Relaxed surfaces of ZnMg6B30Hf11Cd3Cs (P31m)

Miller indices refer to the conventional cell with roughly a = 5.4 Å, c = 27.1 Å. A slab's termination, or an adsorbate's site, needn't be the most stable one. Unless it was free, the lattice is the bulk crystal's, which may come from another functional.

A (0001) slab (60 B, 6 Cd, 2 Cs, 22 Hf, 12 Mg and 2 Zn atoms), relaxed in r2SCAN with the first 90 atoms held:
104
Lattice="5.4 0 0 0 9.3531 0 0 0 43.5441" pbc="T T F"
B 1.806 0 13.607
B 3.594 0 13.607
B 0.903 1.564 13.607
B 4.497 1.564 13.607
B 1.797 3.113 13.607
B 3.603 3.113 13.607
B 0.894 4.677 13.607
B 4.506 4.677 13.607
B 1.797 6.24 13.607
B 3.603 6.24 13.607
B 0.903 7.789 13.607
B 4.497 7.789 13.607
Mg 0 0 15.321
Hf 2.7 1.559 15.323
Hf 0 3.118 15.323
Mg 2.7 4.677 15.321
Hf 0 6.235 15.323
Hf 2.7 7.794 15.323
B 1.798 0 17.082
B 3.602 0 17.081
B 0.899 1.557 17.081
B 4.501 1.557 17.082
B 1.801 3.12 17.082
B 3.599 3.12 17.081
B 0.902 4.677 17.081
B 4.498 4.677 17.082
B 1.801 6.234 17.082
B 3.599 6.234 17.081
B 0.899 7.796 17.081
B 4.501 7.796 17.082
Hf 0 0 18.839
Hf 2.7 1.559 18.824
Hf 0 3.118 18.824
Hf 2.7 4.677 18.839
Hf 0 6.235 18.824
Hf 2.7 7.794 18.824
B 1.801 0 20.578
B 3.599 0 20.578
B 0.9 1.559 20.578
B 4.5 1.559 20.578
B 1.8 3.117 20.578
B 3.6 3.117 20.578
B 0.899 4.677 20.578
B 4.501 4.677 20.578
B 1.8 6.236 20.578
B 3.6 6.236 20.578
B 0.9 7.794 20.578
B 4.5 7.794 20.578
Hf 0 0 22.332
Hf 2.7 1.559 22.323
Hf 0 3.118 22.323
Hf 2.7 4.677 22.332
Hf 0 6.235 22.323
Hf 2.7 7.794 22.323
B 1.8 0 24.065
B 3.6 0 24.064
B 0.9 1.559 24.064
B 4.5 1.559 24.065
B 1.8 3.118 24.065
B 3.6 3.118 24.064
B 0.9 4.677 24.064
B 4.5 4.677 24.065
B 1.8 6.235 24.065
B 3.6 6.235 24.064
B 0.9 7.794 24.064
B 4.5 7.794 24.065
Hf 0 0 25.805
Hf 2.7 1.559 25.812
Hf 0 3.118 25.812
Hf 2.7 4.677 25.805
Hf 0 6.235 25.812
Hf 2.7 7.794 25.812
B 1.798 0 27.556
B 3.602 0 27.552
B 0.899 1.557 27.552
B 4.501 1.557 27.556
B 1.801 3.119 27.556
B 3.599 3.119 27.552
B 0.902 4.677 27.552
B 4.498 4.677 27.556
B 1.801 6.234 27.556
B 3.599 6.234 27.552
B 0.899 7.796 27.552
B 4.501 7.796 27.556
Mg 0 0 29.297
Mg 2.7 1.559 29.276
Mg 0 3.118 29.276
Mg 2.7 4.677 29.297
Mg 0 6.235 29.276
Mg 2.7 7.794 29.276
Cs 0 0 8.517
Mg 2.7 1.558 11.921
Mg 0 3.118 11.936
Mg 0 6.235 11.936
Mg 2.7 7.795 11.921
Zn 0 0 12.016
Zn 2.7 4.677 11.97
Cd 1.765 3.035 31.727
Cd 1.765 6.318 31.727
Cd 1.778 0 31.894
Cd 4.465 1.569 31.904
Cd 4.491 4.677 31.908
Cd 4.465 7.784 31.904
Cs 1.872 4.677 35.034

A (10-10) slab (90 B, 9 Cd, 3 Cs, 33 Hf, 18 Mg and 3 Zn atoms), relaxed in r2SCAN with the first 52 atoms held:
156
Lattice="5.4 0 0 0 27.1641 0 0 0 28.8526" pbc="T T F"
Zn 2.7 0.227 12.867
B 0.894 1.836 12.867
B 4.506 1.835 12.867
Mg 2.7 3.55 12.867
B 0.902 5.31 12.867
B 4.498 5.31 12.867
Hf 2.7 7.068 12.867
B 0.899 8.806 12.867
B 4.501 8.807 12.867
Hf 2.7 10.561 12.867
B 0.9 12.293 12.867
B 4.5 12.294 12.867
Hf 2.7 14.033 12.867
B 0.902 15.781 12.867
B 4.498 15.784 12.867
Mg 2.7 17.526 12.867
Cd 4.549 20.046 12.867
Cs 2.7 23.583 12.867
Mg 0 0.159 14.425
B 1.797 1.835 14.43
B 3.603 1.836 14.43
Hf 0 3.551 14.425
B 1.801 5.31 14.424
B 3.599 5.31 14.424
Hf 0 7.053 14.425
B 1.8 8.807 14.426
B 3.6 8.806 14.426
Hf 0 10.551 14.425
B 1.8 12.294 14.425
B 3.6 12.293 14.425
Hf 0 14.04 14.425
B 1.801 15.784 14.424
B 3.599 15.781 14.424
Mg 0 17.504 14.425
Cd 1.775 20.046 14.468
Cd 4.475 20.046 15.942
Mg 2.7 0.159 15.984
B 0.903 1.836 15.979
B 4.497 1.835 15.979
Hf 2.7 3.551 15.984
B 0.899 5.31 15.986
B 4.501 5.31 15.986
Hf 2.7 7.053 15.984
B 0.9 8.806 15.984
B 4.5 8.807 15.984
Hf 2.7 10.551 15.984
B 0.9 12.293 15.984
B 4.5 12.294 15.984
Hf 2.7 14.04 15.984
B 0.899 15.781 15.986
B 4.501 15.784 15.986
Mg 2.7 17.504 15.984
Zn 0.001 1.01 7.665
Mg 5.387 17.097 7.82
Mg 5.399 3.768 8.03
Hf 5.399 7.153 8.098
Hf 5.399 10.541 8.087
Hf 5.398 13.94 8.116
Cs 0.21 24.016 8.08
B 1.828 8.821 8.208
B 3.57 8.821 8.209
B 1.828 12.284 8.208
B 3.567 12.284 8.208
B 1.888 1.583 8.337
B 3.514 1.588 8.336
B 1.88 5.347 8.277
B 3.519 5.347 8.278
B 1.882 15.776 8.291
B 3.507 15.774 8.29
Cd 2.982 21.022 9.134
Cd 0.155 19.769 9.161
Mg 2.679 17.552 9.638
Hf 2.7 3.542 9.679
B 0.888 5.351 9.719
B 4.511 5.352 9.719
Hf 2.7 7.103 9.706
B 0.892 8.819 9.716
B 4.507 8.82 9.716
Hf 2.699 10.55 9.695
B 0.89 12.27 9.713
B 4.508 12.271 9.713
Hf 2.699 13.988 9.719
B 0.883 15.691 9.726
B 4.51 15.695 9.726
B 0.887 1.826 9.764
B 4.515 1.826 9.764
Mg 2.708 0.056 9.941
Mg 5.397 17.448 11.235
B 1.813 1.886 11.321
B 3.588 1.886 11.321
Hf 0 3.577 11.306
B 1.803 5.318 11.295
B 3.597 5.318 11.295
Hf 0 7.069 11.305
B 1.796 8.809 11.299
B 3.603 8.809 11.299
Hf 0 10.546 11.31
B 1.796 12.281 11.298
B 3.603 12.28 11.299
Hf 5.398 14.009 11.305
B 1.807 15.75 11.302
B 3.589 15.751 11.301
Mg 0.004 0.143 11.353
Cd 1.81 19.968 11.543
Cd 1.648 20.61 17.217
B 1.808 1.895 17.543
B 3.59 1.893 17.544
Mg 5.399 3.616 17.538
B 1.801 5.342 17.541
B 3.599 5.342 17.541
Hf 0 7.092 17.544
Hf 0.001 10.54 17.542
Zn 0.001 0.304 17.575
B 1.798 8.805 17.559
B 3.603 8.805 17.559
B 1.798 12.269 17.552
B 3.605 12.267 17.552
Hf 0.002 13.994 17.55
B 1.807 15.734 17.565
B 3.597 15.726 17.565
Mg 5.391 17.45 17.656
Cs 4.87 23.678 18.017
Cd 3.837 20.005 18.92
Mg 2.687 0.192 19.055
B 0.873 1.968 19.105
B 4.523 1.969 19.105
Hf 2.699 3.616 19.113
B 0.886 5.369 19.121
B 4.514 5.369 19.12
Hf 2.7 7.077 19.142
B 0.891 8.802 19.147
B 4.51 8.802 19.147
B 0.895 12.244 19.138
B 4.512 12.246 19.138
Hf 2.706 13.948 19.135
Hf 2.702 10.525 19.152
B 0.891 15.642 19.155
B 4.52 15.652 19.155
Mg 2.698 17.35 19.273
Cd 1.007 19.624 19.853
B 1.878 1.846 20.541
B 3.517 1.843 20.541
B 1.839 5.322 20.614
B 3.56 5.322 20.614
B 1.834 8.809 20.646
B 3.567 8.808 20.646
B 1.833 12.239 20.647
B 3.576 12.236 20.648
B 1.887 15.643 20.62
B 3.532 15.664 20.622
Hf 5.399 3.669 20.725
Hf 0 7.091 20.75
Hf 0 10.514 20.768
Hf 0.003 13.898 20.766
Mg 5.397 0.569 20.927
Mg 0.027 17.03 21.065

A (0001) slab (30 B, 3 Cd, 1 Cs, 11 Hf, 6 Mg and 1 Zn atoms), relaxed in r2SCAN with the first 42 atoms held:
52
Lattice="5.4 0 0 -2.7 4.6765 0 0 0 40.0076" pbc="T T F"
B 1.806 0 13.607
B 3.594 0 13.607
B -0.903 1.564 13.607
B 0.903 1.564 13.607
B -1.797 3.113 13.607
B 1.797 3.113 13.607
Mg 0 0 15.321
Hf 2.7 1.559 15.323
Hf 0 3.118 15.323
B 1.798 0 17.082
B 3.602 0 17.081
B -0.899 1.557 17.082
B 0.899 1.557 17.081
B -1.801 3.12 17.081
B 1.801 3.12 17.082
Hf 0 0 18.839
Hf 2.7 1.559 18.824
Hf 0 3.118 18.824
B 1.801 0 20.578
B 3.599 0 20.578
B -0.9 1.559 20.578
B 0.9 1.559 20.578
B -1.8 3.117 20.578
B 1.8 3.117 20.578
Hf 0 0 22.332
Hf 2.7 1.559 22.323
Hf 0 3.118 22.323
B 1.8 0 24.065
B 3.6 0 24.064
B -0.9 1.559 24.065
B 0.9 1.559 24.064
B -1.8 3.118 24.064
B 1.8 3.118 24.065
Hf 0 0 25.805
Hf 2.7 1.559 25.812
Hf 0 3.118 25.812
B 1.798 0 27.556
B 3.602 0 27.552
B -0.899 1.557 27.556
B 0.899 1.557 27.552
B -1.801 3.119 27.552
B 1.801 3.119 27.556
Cs 0 0 8.387
Mg 2.7 1.559 11.914
Mg 0 3.118 11.914
Zn 0 0 12.015
Mg 0 0 29.287
Mg 2.7 1.559 29.287
Mg 0 3.118 29.287
Cd 1.8 0 31.876
Cd -0.9 1.559 31.876
Cd 1.8 3.118 31.876

A (10-11) slab (90 B, 9 Cd, 3 Cs, 33 Hf, 18 Mg and 3 Zn atoms), relaxed in r2SCAN with the first 79 atoms held:
156
Lattice="5.4 0 0 2.7 27.5637 0 0 0 31.6165" pbc="T T F"
Hf 2.7 6.172 12.435
B 1.801 15.026 12.379
B 3.599 15.023 12.378
B 0.899 7.885 12.73
B 4.501 7.886 12.73
Mg 5.4 16.721 12.669
Mg 2.7 26.663 12.799
Hf 2.7 9.614 13.027
B 1.797 0.75 13.088
B 3.603 0.75 13.088
Cd 7.175 19.234 13.058
B 4.5 11.322 13.321
B 6.3 11.321 13.321
Hf 5.4 2.442 13.374
Hf 2.7 13.036 13.616
B 1.801 4.176 13.671
B 3.599 4.175 13.671
B 4.498 14.762 13.913
B 6.302 14.759 13.913
Hf 5.4 5.892 13.968
Mg 2.7 16.479 14.209
B 1.8 7.621 14.267
B 3.6 7.621 14.266
Mg 5.4 26.398 14.335
B 0.903 0.487 14.615
B 4.497 0.487 14.615
Hf 5.4 9.34 14.562
Cd 4.549 18.962 14.637
Hf 2.7 2.177 14.91
B 1.8 11.058 14.857
B 3.6 11.057 14.857
B 0.899 3.91 15.211
B 4.501 3.911 15.211
Hf 5.4 12.779 15.154
Cs 2.7 22.447 15.237
B 1.801 14.498 15.448
B 3.599 14.495 15.448
Hf 2.7 5.628 15.505
Mg 5.4 16.192 15.742
B 0.9 7.356 15.801
B 4.5 7.357 15.802
Zn 2.7 26.2 15.883
Hf 2.7 9.076 16.098
B 1.806 0.222 16.156
B 3.594 0.222 16.156
Cd 7.175 18.69 16.215
Mg 5.4 1.912 16.447
B 4.5 10.793 16.394
B 6.3 10.792 16.394
B 1.798 3.646 16.745
B 3.602 3.646 16.745
Hf 2.7 12.514 16.69
Hf 5.4 5.379 17.043
B 4.501 14.233 16.987
B 6.299 14.23 16.987
B 1.801 7.092 17.338
B 3.599 7.092 17.338
Mg 2.7 15.928 17.278
Mg 5.4 25.869 17.407
Hf 5.4 8.821 17.636
Cd 4.475 18.44 17.667
B 3.603 27.52 17.697
B 7.197 27.52 17.697
B 1.8 10.529 17.93
B 3.6 10.528 17.93
Hf 2.7 1.648 17.983
Hf 5.4 12.243 18.225
B 0.899 3.382 18.28
B 4.501 3.382 18.28
B 1.798 13.968 18.522
B 3.602 13.965 18.522
Hf 2.7 5.099 18.577
Mg 5.4 15.685 18.818
B 0.9 6.827 18.875
B 4.5 6.828 18.875
Mg 2.7 25.605 18.944
Hf 2.7 8.547 19.171
B 4.497 27.258 19.223
B 6.303 27.258 19.223
Mg 2.697 0.338 7.999
B 0.817 1.524 8.595
B 4.579 1.525 8.595
Hf 2.699 3.365 8.723
B 0.86 4.977 9.112
B 4.539 4.977 9.112
Hf 2.7 6.752 9.286
B 0.866 8.434 9.686
B 4.534 8.434 9.686
Mg 2.693 27.205 9.781
Hf 2.7 10.152 9.864
B 1.823 1.406 10.03
B 3.574 1.405 10.03
Hf 5.399 3.036 10.297
B 4.529 11.856 10.278
B 6.269 11.857 10.277
Cd 7.171 19.846 10.294
Cs 4.897 23.202 10.279
Hf 2.698 13.531 10.481
B 1.812 4.765 10.589
B 3.587 4.765 10.589
Mg 2.699 16.755 10.743
Hf 5.4 6.459 10.861
B 4.588 15.302 10.968
B 6.214 15.293 10.963
B 1.809 8.165 11.159
B 3.59 8.165 11.159
Zn 5.397 27.05 11.26
Hf 5.4 9.884 11.441
B 0.89 1.07 11.555
B 4.508 1.069 11.556
Cd 4.402 19.458 11.611
B 1.808 11.59 11.758
B 3.591 11.589 11.757
Mg 2.699 2.765 11.852
B 0.898 4.468 12.142
B 4.502 4.468 12.142
Hf 5.399 13.288 12.056
Cd 1.891 18.177 19.271
B 4.494 10.249 19.473
B 6.301 10.249 19.474
Hf 5.4 1.38 19.58
B 1.811 3.151 19.846
B 3.589 3.151 19.846
Hf 2.697 11.948 19.758
B 4.506 13.654 20.052
B 6.289 13.655 20.054
Cs 5.354 21.794 20.135
Hf 5.4 4.879 20.151
B 1.807 6.569 20.439
B 3.591 6.569 20.439
Mg 2.715 15.296 20.36
B 3.52 26.876 20.663
B 7.281 26.876 20.663
Hf 5.398 8.271 20.757
Cd 4.614 17.817 20.78
B 1.803 9.971 21.035
B 3.587 9.971 21.037
Zn 5.401 26.164 21.193
Mg 2.7 1.326 21.274
B 0.82 2.92 21.27
B 4.58 2.921 21.27
Hf 5.392 11.666 21.324
B 1.804 13.338 21.593
B 3.579 13.346 21.597
Hf 2.699 4.648 21.752
B 0.869 6.315 21.924
B 4.529 6.316 21.924
Mg 5.396 15.103 21.959
Cd 1.972 17.367 22.198
Hf 2.697 7.988 22.34
B 4.525 9.725 22.521
B 6.263 9.725 22.52
Hf 2.688 11.352 22.898
B 4.569 13.193 23.039
B 6.205 13.167 23.037
Mg 2.657 14.463 23.626

A (10-10) slab (90 B, 9 Cd, 3 Cs, 33 Hf, 18 Mg and 3 Zn atoms), relaxed in r2SCAN with the first 69 atoms held:
156
Lattice="5.4 0 0 0 27.1641 0 0 0 30.454" pbc="T T F"
Mg 0 0.159 12.868
B 1.797 1.835 12.873
B 3.603 1.836 12.873
Hf 0 3.551 12.868
B 1.801 5.31 12.867
B 3.599 5.31 12.867
Hf 0 7.053 12.868
B 1.8 8.807 12.869
B 3.6 8.806 12.869
Hf 0 10.551 12.868
B 1.8 12.294 12.868
B 3.6 12.293 12.868
Hf 0 14.04 12.868
B 1.801 15.784 12.867
B 3.599 15.781 12.867
Mg 0 17.504 12.868
Cd 1.775 20.046 12.911
Mg 2.7 0.159 14.427
B 0.903 1.836 14.422
B 4.497 1.835 14.422
Hf 2.7 3.551 14.427
B 0.899 5.31 14.429
B 4.501 5.31 14.429
Hf 2.7 7.053 14.427
B 0.9 8.806 14.427
B 4.5 8.807 14.427
Hf 2.7 10.551 14.427
B 0.9 12.293 14.427
B 4.5 12.294 14.427
Hf 2.7 14.04 14.427
B 0.899 15.781 14.429
B 4.501 15.784 14.429
Mg 2.7 17.504 14.427
Cd 4.475 20.046 14.385
Zn 0 0.227 15.986
B 1.806 1.835 15.986
B 3.594 1.836 15.986
Mg 0 3.55 15.986
B 1.798 5.31 15.986
B 3.602 5.31 15.986
Hf 0 7.068 15.986
B 1.801 8.807 15.986
B 3.599 8.806 15.986
Hf 0 10.561 15.986
B 1.8 12.294 15.986
B 3.6 12.293 15.986
Hf 0 14.033 15.986
B 1.798 15.784 15.986
B 3.602 15.781 15.986
Mg 0 17.526 15.986
Cd 1.849 20.046 15.986
Cs 0 23.583 15.986
Mg 2.7 0.159 17.545
B 0.903 1.836 17.55
B 4.497 1.835 17.55
Hf 2.7 3.551 17.545
B 0.899 5.31 17.543
B 4.501 5.31 17.543
Hf 2.7 7.053 17.545
B 0.9 8.806 17.546
B 4.5 8.807 17.545
Hf 2.7 10.551 17.545
B 0.9 12.293 17.545
B 4.5 12.294 17.545
Hf 2.7 14.04 17.545
B 0.899 15.781 17.543
B 4.501 15.784 17.543
Mg 2.7 17.504 17.545
Cd 4.475 20.046 17.587
Mg 2.699 0.569 7.926
Mg 2.651 17.14 7.918
Hf 2.699 3.672 8.129
Hf 2.698 7.099 8.102
Hf 2.696 10.534 8.087
Hf 2.686 13.951 8.109
B 0.86 5.324 8.238
B 4.538 5.325 8.238
B 0.864 8.819 8.205
B 4.532 8.821 8.204
B 0.864 12.277 8.208
B 4.523 12.276 8.207
B 0.818 1.839 8.315
B 4.58 1.84 8.314
B 0.805 15.75 8.28
B 4.568 15.78 8.284
B 1.824 1.967 9.748
B 3.574 1.967 9.748
Hf 5.399 3.617 9.738
B 1.813 5.373 9.731
B 3.585 5.373 9.731
Hf 5.399 7.083 9.706
B 1.807 8.813 9.703
B 3.589 8.812 9.702
Hf 5.396 10.542 9.692
B 1.803 12.266 9.714
B 3.585 12.266 9.713
Hf 5.391 13.987 9.714
B 1.803 15.679 9.732
B 3.578 15.688 9.729
Mg 5.394 17.486 9.666
Mg 5.398 0.183 9.802
Cd 2.004 19.705 9.767
Cs 2.626 23.588 11.106
Zn 2.7 0.298 11.278
B 0.891 1.893 11.309
B 4.509 1.893 11.309
Mg 2.7 3.617 11.313
B 0.899 5.344 11.31
B 4.501 5.344 11.31
Hf 2.699 7.097 11.306
B 0.901 8.811 11.291
B 4.497 8.811 11.292
Hf 2.698 10.548 11.308
B 0.901 12.278 11.299
B 4.494 12.278 11.3
Hf 2.696 13.998 11.307
B 0.89 15.733 11.302
B 4.504 15.733 11.305
Mg 2.715 17.405 11.284
Cd 4.614 19.986 11.307
Cd 1.688 21.114 18.64
Mg 0.01 0.053 18.947
B 1.815 1.816 19.105
B 3.587 1.815 19.105
B 1.811 5.341 19.126
B 3.589 5.341 19.126
Hf 0 7.094 19.138
B 1.808 8.817 19.13
B 3.592 8.817 19.13
Hf 0 10.551 19.147
B 1.807 12.28 19.131
B 3.591 12.278 19.131
Hf 5.398 13.999 19.119
B 1.808 15.721 19.133
B 3.578 15.707 19.133
Hf 5.399 3.531 19.169
Mg 5.367 17.471 19.228
Cd 3.636 19.699 20.37
B 0.814 1.599 20.538
B 4.589 1.592 20.537
B 0.819 5.341 20.567
B 4.58 5.34 20.567
B 0.869 8.817 20.635
B 4.53 8.816 20.635
B 0.865 12.28 20.634
B 4.529 12.281 20.635
B 0.808 15.733 20.587
B 4.568 15.724 20.59
Hf 2.7 7.144 20.746
Hf 2.699 13.941 20.736
Mg 2.698 3.764 20.826
Hf 2.7 10.544 20.755
Cs 4.217 23.543 20.855
Cd 0.906 19.764 21.138
Zn 2.7 1.011 21.21
Mg 2.678 17.03 21.166

A (10-11) slab (90 B, 9 Cd, 3 Cs, 33 Hf, 18 Mg and 3 Zn atoms), relaxed in r2SCAN with the first 58 atoms held:
156
Lattice="5.4 0 0 2.7 27.5637 0 0 0 29.9645" pbc="T T F"
Hf 2.7 12.514 12.502
B 1.798 3.646 12.557
B 3.602 3.646 12.557
B 4.501 14.233 12.799
B 6.299 14.23 12.799
Hf 5.4 5.379 12.855
Mg 2.7 15.928 13.09
B 1.801 7.092 13.15
B 3.599 7.092 13.15
Mg 5.4 25.869 13.219
Hf 5.4 8.821 13.448
Cd 4.475 18.44 13.479
B 3.603 27.52 13.508
B 7.197 27.52 13.508
B 1.8 10.529 13.742
B 3.6 10.528 13.742
Hf 2.7 1.648 13.795
Hf 5.4 12.243 14.037
B 0.899 3.382 14.091
B 4.501 3.382 14.091
B 1.798 13.968 14.334
B 3.602 13.965 14.334
Hf 2.7 5.099 14.389
Mg 5.4 15.685 14.63
B 0.9 6.827 14.687
B 4.5 6.828 14.687
Mg 2.7 25.605 14.756
Hf 2.7 8.547 14.982
B 4.497 27.258 15.035
B 6.303 27.258 15.035
Cd 1.849 18.169 15.057
Hf 5.4 1.384 15.331
B 4.5 10.265 15.278
B 6.3 10.263 15.278
B 1.801 3.117 15.631
B 3.599 3.117 15.631
Hf 2.7 11.985 15.574
Cs 5.4 21.654 15.657
Hf 5.4 4.835 15.925
B 4.501 13.704 15.869
B 6.299 13.701 15.868
B 1.8 6.563 16.222
B 3.6 6.563 16.222
Mg 2.7 15.399 16.162
Zn 5.4 25.407 16.303
Hf 5.4 8.282 16.519
Cd 4.475 17.897 16.635
B 3.594 26.992 16.576
B 7.206 26.992 16.576
B 1.8 10 16.815
B 3.6 9.999 16.814
Mg 2.7 1.118 16.867
Hf 5.4 11.721 17.111
B 0.902 2.852 17.166
B 4.498 2.853 17.166
B 1.801 13.439 17.408
B 3.599 13.436 17.407
Hf 2.7 4.585 17.464
Mg 5.417 16.042 7.797
Hf 2.7 6.294 8.27
B 1.954 15.056 8.437
B 3.481 15.065 8.416
Mg 2.696 27.106 8.439
B 0.871 7.823 8.548
B 4.532 7.824 8.548
Hf 2.701 9.619 8.754
B 1.865 0.808 8.99
B 3.527 0.805 8.99
Hf 5.398 2.523 9.141
B 4.539 11.287 9.155
B 6.271 11.288 9.155
Cd 5.912 18.494 9.179
Hf 2.711 12.917 9.312
B 1.828 4.31 9.496
B 3.572 4.311 9.496
B 4.538 14.733 9.694
B 6.282 14.724 9.693
Hf 5.4 5.901 9.76
Mg 2.72 16.546 10.029
B 1.806 7.639 10.061
B 3.596 7.639 10.061
Mg 5.384 26.48 10.158
Hf 5.402 9.325 10.308
B 0.878 0.622 10.451
B 4.516 0.622 10.452
Cs 6.992 22.554 10.53
B 1.805 11.042 10.646
B 3.602 11.04 10.646
Hf 2.699 2.28 10.687
Hf 5.405 12.748 10.918
Cd 4.042 19.602 10.912
B 0.9 3.945 10.999
B 4.499 3.945 10.999
B 1.824 14.462 11.24
B 3.588 14.463 11.242
Hf 2.7 5.658 11.339
Mg 5.403 16.14 11.479
B 0.9 7.356 11.609
B 4.501 7.356 11.609
Zn 2.697 26.289 11.651
Hf 2.701 9.071 11.912
B 1.809 0.28 11.97
B 3.587 0.279 11.968
Cd 6.999 18.715 12.063
B 4.499 10.788 12.198
B 6.304 10.788 12.198
Mg 5.399 1.972 12.267
B 0.901 6.291 17.77
B 4.499 6.291 17.77
Mg 5.382 15.092 17.813
Mg 2.707 25.037 17.753
Cd 7.003 18.548 17.9
Hf 2.701 8.006 18.054
B 4.511 26.755 18.086
B 6.292 26.754 18.085
Hf 5.401 0.871 18.409
B 4.501 9.718 18.354
B 6.303 9.718 18.354
Hf 2.706 11.397 18.62
B 1.81 2.591 18.723
B 3.591 2.591 18.724
Hf 5.401 4.318 19.043
B 4.495 13.098 18.971
B 6.312 13.087 18.967
Mg 5.415 24.696 19.115
B 1.806 6.03 19.323
B 3.596 6.029 19.323
Cd 3.783 17.406 19.443
Mg 2.701 14.654 19.451
B 3.593 26.419 19.606
B 7.211 26.42 19.605
Hf 5.402 7.739 19.657
B 1.813 9.417 19.901
B 3.593 9.417 19.901
Hf 2.701 0.492 19.967
Hf 5.405 11.139 20.213
Cd 6.391 16.851 20.25
B 0.885 2.332 20.291
B 4.515 2.332 20.291
B 1.849 12.67 20.462
B 3.569 12.693 20.472
Cs 3.079 21.336 20.503
Hf 2.7 4.097 20.642
B 0.86 5.782 20.8
B 4.542 5.782 20.799
B 4.584 25.904 20.968
B 6.221 25.911 20.972
Mg 5.445 14.104 21.066
Hf 2.702 7.441 21.202
B 4.531 9.228 21.41
B 6.277 9.227 21.408
Mg 5.399 0.415 21.525
Zn 2.701 25.222 21.533
B 1.927 2.052 21.579
B 3.474 2.052 21.579
Hf 2.705 10.763 21.698
